Relaxed surfaces of UPbO4 (Pbcm)

Miller indices refer to the conventional cell with roughly a = 5.5 Å, b = 8.0 Å, c = 8.2 Å. A slab's termination, or an adsorbate's site, needn't be the most stable one. Unless it was free, the lattice is the bulk crystal's, which may come from another functional.

A (100) slab (32 O, 8 Pb and 8 U atoms), relaxed in r2SCAN:
48
Lattice="7.9801 0 0 0 8.2482 0 0 0 26.5328" pbc="T T F"
Pb 1.724 2.062 7.972
Pb 2.266 6.186 7.972
O 3.279 0.6 8.781
O 3.279 3.524 8.781
O 0.711 4.724 8.781
O 0.711 7.648 8.781
O 5.985 0 9.759
O 0.462 2.062 9.806
O 5.985 4.124 9.759
O 3.528 6.186 9.806
U 4.009 0.02 10.487
U 4.009 4.104 10.487
U 7.961 4.144 10.487
U 7.961 8.228 10.487
O 1.995 0 11.334
O 4.239 2.062 11.288
O 1.995 4.124 11.334
O 7.731 6.186 11.288
O 7.313 0.644 12.154
O 7.313 3.48 12.154
O 4.657 4.768 12.154
O 4.657 7.604 12.154
Pb 1.653 2.062 13.246
Pb 2.337 6.186 13.246
Pb 5.643 2.062 13.286
Pb 6.327 6.186 13.286
O 3.323 0.644 14.379
O 3.323 3.48 14.379
O 0.667 4.768 14.379
O 0.667 7.604 14.379
O 5.985 0 15.199
O 0.249 2.062 15.245
O 5.985 4.124 15.199
O 3.741 6.186 15.245
U 0.019 0.02 16.045
U 0.019 4.104 16.045
U 3.971 4.144 16.045
U 3.971 8.228 16.045
O 4.452 2.062 16.727
O 7.518 6.186 16.727
O 1.995 0 16.774
O 1.995 4.124 16.774
O 7.27 0.6 17.752
O 7.27 3.524 17.752
O 4.701 4.724 17.752
O 4.701 7.648 17.752
Pb 5.714 2.062 18.561
Pb 6.256 6.186 18.561
